Relaxed structures: P63/mmc Pt2B(0001) on Fd-3m Si(100)

12 cells of Pt2B(0001) on 6 of Si(100), with [11-20] along [01-3]; the film is strained by +3.3% and −3.5% in the plane and +0.3% along its normal. The learned potential PET-MAD placed the film on the substrate, for up to three pairs of terminations. DFT then relaxed up to 6 Å on each side of the interface, with the rest of the substrate held and the rest of the film rigid, and the same atoms of each slab alone.

The interface (36 B, 12 H, 72 Pt and 102 Si atoms), relaxed in r2SCAN+rVV10:
222
Lattice="3.8403 7.6806 0 -7.6806 7.6806 0 0 0 51.2" pbc="T T F"
H -1.918 5.5 6.557
H 1.923 5.5 6.557
H -5.758 9.34 6.557
H -1.918 9.34 6.557
H 1.923 9.34 6.557
H -1.918 13.18 6.557
H -1.926 3.691 7.707
H -5.766 7.531 7.707
H -1.926 7.531 7.707
H 1.915 7.531 7.707
H -5.766 11.371 7.707
H -1.926 11.371 7.707
Si -1.92 2.223 7.93
Si -5.761 6.063 7.93
Si -1.92 6.063 7.93
Si 1.92 6.063 7.93
Si -5.761 9.904 7.93
Si -1.92 9.904 7.93
Si -0.001 1.896 9.222
Si -3.842 5.736 9.222
Si -0.001 5.736 9.222
Si -3.842 9.576 9.222
Si -0.001 9.576 9.222
Si -3.842 13.416 9.222
Si 0 3.818 10.578
Si -3.84 7.658 10.578
Si 0 7.658 10.578
Si -3.84 11.499 10.578
Si 0 11.499 10.578
Si -3.84 15.339 10.578
Si -1.921 3.842 11.934
Si 1.92 3.842 11.934
Si -5.761 7.683 11.934
Si -1.921 7.683 11.934
Si 1.92 7.683 11.934
Si -1.921 11.523 11.934
Si -1.92 1.92 13.289
Si -5.76 5.76 13.289
Si -1.92 5.76 13.289
Si 1.92 5.76 13.289
Si -5.76 9.601 13.289
Si -1.92 9.601 13.289
Si 0 1.92 14.646
Si -3.84 5.76 14.646
Si 0 5.76 14.646
Si -3.84 9.601 14.646
Si 0 9.601 14.646
Si -3.84 13.441 14.646
Si 0 0 16.004
Si -3.84 3.84 16.004
Si 0 3.84 16.004
Si -3.84 7.681 16.004
Si 0 7.681 16.004
Si -3.84 11.521 16.004
Si -1.92 3.84 17.362
Si 1.92 3.84 17.362
Si -5.76 7.681 17.362
Si -1.92 7.681 17.362
Si 1.92 7.681 17.362
Si -1.92 11.521 17.362
Si -1.92 1.92 18.72
Si -5.76 5.76 18.72
Si -1.92 5.76 18.72
Si 1.92 5.76 18.72
Si -5.76 9.601 18.72
Si -1.92 9.601 18.72
Si 0 1.92 20.077
Si -3.84 5.76 20.077
Si 0 5.76 20.077
Si -3.84 9.601 20.077
Si 0 9.601 20.077
Si -3.84 13.441 20.077
Si 0 0 21.435
Si -3.84 3.84 21.435
Si 0 3.84 21.435
Si -3.84 7.681 21.435
Si 0 7.681 21.435
Si -3.84 11.521 21.435
Si -1.92 3.84 22.793
Si 1.92 3.84 22.793
Si -5.76 7.681 22.793
Si -1.92 7.681 22.793
Si 1.92 7.681 22.793
Si -1.92 11.521 22.793
Si -1.92 1.92 24.151
Si -5.76 5.76 24.151
Si -1.92 5.76 24.151
Si 1.92 5.76 24.151
Si -5.76 9.601 24.151
Si -1.92 9.601 24.151
Si -0.003 1.874 25.514
Si -3.829 5.771 25.525
Si -0.008 5.758 25.522
Si 0.001 9.607 25.474
Si -3.836 9.653 25.513
Si -3.851 13.416 25.508
Si -0.005 3.798 26.846
Si -3.816 7.739 26.839
Si -0.036 7.724 26.843
Si -3.798 3.81 26.85
Si -3.871 11.546 26.937
Si -3.843 15.3 26.883
Si -1.889 3.767 28.25
Si 1.869 7.631 28.195
Si -5.715 7.668 28.202
Si -1.866 11.599 28.203
Si 1.839 3.778 28.302
Si -1.932 7.805 28.253
Si 1.475 5.742 29.549
Si -5.252 5.799 29.536
Si -1.877 5.787 29.488
Si -1.748 1.791 29.64
Si -6.023 9.485 29.659
Si -2.022 9.797 29.658
Pt -0.062 0.943 31.232
Pt -3.422 5.856 31.281
Pt -0.311 5.881 31.277
Pt -3.505 10.91 31.495
Pt -0.738 10.879 31.544
Pt -1.668 3.356 31.631
Pt 1.286 3.356 31.627
Pt 2.498 5.957 31.643
Pt -2.015 8.376 31.629
Pt -4.932 8.51 31.616
Pt 0.941 8.514 31.588
Pt -2.35 13.596 31.658
B -3.167 4.19 32.898
B -1.883 6.729 32.93
B -2.185 11.865 32.949
B -1.561 1.7 33.005
B -0.232 4.213 32.952
B -4.812 6.803 33.038
B 1.075 6.823 33.008
B -3.445 9.308 32.98
B -0.589 9.293 32.989
B -6.304 9.38 33.007
B -5.002 11.918 32.973
B -3.77 14.499 33.007
Pt -0.089 0.836 34.192
Pt -3.315 5.859 34.173
Pt -0.41 5.905 34.173
Pt 0.85 8.477 34.348
Pt -3.615 10.997 34.3
Pt -0.737 11.006 34.307
Pt -1.695 3.383 34.371
Pt 1.189 3.384 34.368
Pt 2.489 5.914 34.364
Pt -2.018 8.429 34.365
Pt -4.875 8.468 34.369
Pt -2.348 13.553 34.375
Pt -0.168 2.446 36.696
Pt -4.649 5.006 36.696
Pt -1.768 5.006 36.696
Pt 1.112 5.006 36.696
Pt -6.249 7.566 36.696
Pt -3.368 7.566 36.696
Pt -0.488 7.566 36.696
Pt 2.392 7.566 36.696
Pt -4.969 10.126 36.696
Pt -2.088 10.126 36.696
Pt 0.792 10.126 36.696
Pt -3.688 12.687 36.696
B -3.204 4.128 38.086
B -0.323 4.128 38.086
B -4.804 6.688 38.086
B -1.924 6.688 38.086
B 0.957 6.688 38.086
B -6.404 9.248 38.086
B -3.524 9.248 38.086
B -0.643 9.248 38.086
B 2.237 9.248 38.086
B -5.124 11.808 38.086
B -2.244 11.808 38.086
B -3.844 14.368 38.086
Pt -0.166 2.445 39.476
Pt -4.646 5.005 39.476
Pt -1.766 5.005 39.476
Pt 1.115 5.005 39.476
Pt -6.246 7.565 39.476
Pt -3.366 7.565 39.476
Pt -0.486 7.565 39.476
Pt 2.395 7.565 39.476
Pt -4.966 10.126 39.476
Pt -2.086 10.126 39.476
Pt 0.795 10.126 39.476
Pt -3.686 12.686 39.476
Pt -3.244 4.107 41.848
Pt -0.364 4.107 41.848
Pt -4.844 6.667 41.848
Pt -1.964 6.667 41.848
Pt 0.916 6.667 41.848
Pt -6.444 9.227 41.848
Pt -3.564 9.227 41.848
Pt -0.684 9.227 41.848
Pt 2.196 9.227 41.848
Pt -5.164 11.787 41.848
Pt -2.284 11.787 41.848
Pt -3.884 14.347 41.848
B -0.214 2.417 43.302
B -4.694 4.977 43.302
B -1.814 4.977 43.302
B 1.066 4.977 43.302
B -6.294 7.537 43.302
B -3.414 7.537 43.302
B -0.534 7.537 43.302
B 2.346 7.537 43.302
B -5.014 10.098 43.302
B -2.134 10.098 43.302
B 0.746 10.098 43.302
B -3.734 12.658 43.302
Pt -3.259 4.092 44.643
Pt -0.379 4.092 44.643
Pt -4.859 6.652 44.643
Pt -1.979 6.652 44.643
Pt 0.901 6.652 44.643
Pt -6.459 9.212 44.643
Pt -3.579 9.213 44.643
Pt -0.699 9.213 44.643
Pt 2.181 9.213 44.643
Pt -5.179 11.773 44.643
Pt -2.299 11.773 44.643
Pt -3.899 14.333 44.643

The strained slab of P63/mmc Pt2B(0001) alone (36 B and 72 Pt atoms), relaxed in r2SCAN+rVV10:
108
Lattice="3.8403 7.6806 0 -7.6806 7.6806 0 0 0 26.88" pbc="T T F"
Pt -0.051 0.793 6.865
Pt -1.652 3.353 6.865
Pt 1.228 3.353 6.865
Pt -3.253 5.912 6.865
Pt -0.373 5.913 6.865
Pt 2.508 5.913 6.865
Pt -4.852 8.47 6.865
Pt -1.971 8.471 6.865
Pt 0.908 8.473 6.865
Pt -3.572 11.029 6.866
Pt -0.692 11.032 6.865
Pt -2.293 13.591 6.866
B -1.493 1.689 8.223
B -3.092 4.249 8.222
B -0.212 4.249 8.223
B -4.692 6.809 8.224
B -1.813 6.808 8.223
B 1.067 6.809 8.223
B -6.292 9.37 8.222
B -3.413 9.369 8.223
B -0.532 9.369 8.223
B -5.013 11.93 8.222
B -2.133 11.929 8.224
B -3.733 14.49 8.223
Pt -0.034 0.816 9.682
Pt -1.633 3.375 9.683
Pt 1.247 3.376 9.683
Pt -3.232 5.937 9.683
Pt -0.353 5.936 9.683
Pt 2.527 5.936 9.683
Pt -4.834 8.501 9.683
Pt -1.954 8.498 9.682
Pt 0.926 8.496 9.682
Pt -3.553 11.061 9.683
Pt -0.673 11.057 9.682
Pt -2.272 13.621 9.683
Pt -1.435 1.734 12.052
Pt -3.035 4.294 12.052
Pt -0.155 4.294 12.052
Pt -4.635 6.854 12.052
Pt -1.755 6.854 12.052
Pt 1.125 6.854 12.052
Pt -6.235 9.414 12.052
Pt -3.355 9.414 12.052
Pt -0.475 9.414 12.052
Pt -4.955 11.974 12.052
Pt -2.075 11.974 12.052
Pt -3.675 14.535 12.052
B 0.01 0.855 13.441
B -1.59 3.415 13.441
B 1.29 3.415 13.441
B -3.19 5.976 13.441
B -0.31 5.976 13.441
B 2.57 5.976 13.441
B -4.79 8.536 13.441
B -1.91 8.536 13.441
B 0.97 8.536 13.441
B -3.51 11.096 13.441
B -0.63 11.096 13.441
B -2.23 13.656 13.441
Pt -1.432 1.733 14.831
Pt -3.032 4.293 14.831
Pt -0.152 4.293 14.831
Pt -4.632 6.853 14.831
Pt -1.752 6.853 14.831
Pt 1.128 6.853 14.831
Pt -6.233 9.413 14.831
Pt -3.352 9.413 14.831
Pt -0.472 9.413 14.831
Pt -4.952 11.974 14.831
Pt -2.072 11.974 14.831
Pt -3.672 14.534 14.831
Pt -0.03 0.834 17.203
Pt -1.631 3.394 17.203
Pt 1.25 3.395 17.203
Pt -3.231 5.955 17.203
Pt -0.35 5.955 17.203
Pt 2.53 5.955 17.203
Pt -4.831 8.515 17.203
Pt -1.95 8.515 17.203
Pt 0.93 8.515 17.203
Pt -3.551 11.075 17.203
Pt -0.67 11.075 17.203
Pt -2.271 13.635 17.203
B -1.481 1.705 18.658
B -3.081 4.265 18.658
B -0.2 4.265 18.658
B -4.681 6.825 18.658
B -1.801 6.825 18.658
B 1.08 6.825 18.658
B -6.281 9.385 18.658
B -3.401 9.385 18.658
B -0.521 9.385 18.658
B -5.001 11.946 18.658
B -2.121 11.946 18.658
B -3.721 14.506 18.658
Pt -0.046 0.82 19.998
Pt -1.646 3.38 19.998
Pt 1.235 3.38 19.998
Pt -3.246 5.94 19.998
Pt -0.366 5.94 19.998
Pt 2.515 5.94 19.998
Pt -4.846 8.5 19.998
Pt -1.966 8.5 19.998
Pt 0.915 8.5 19.998
Pt -3.566 11.06 19.998
Pt -0.686 11.06 19.998
Pt -2.286 13.621 19.998
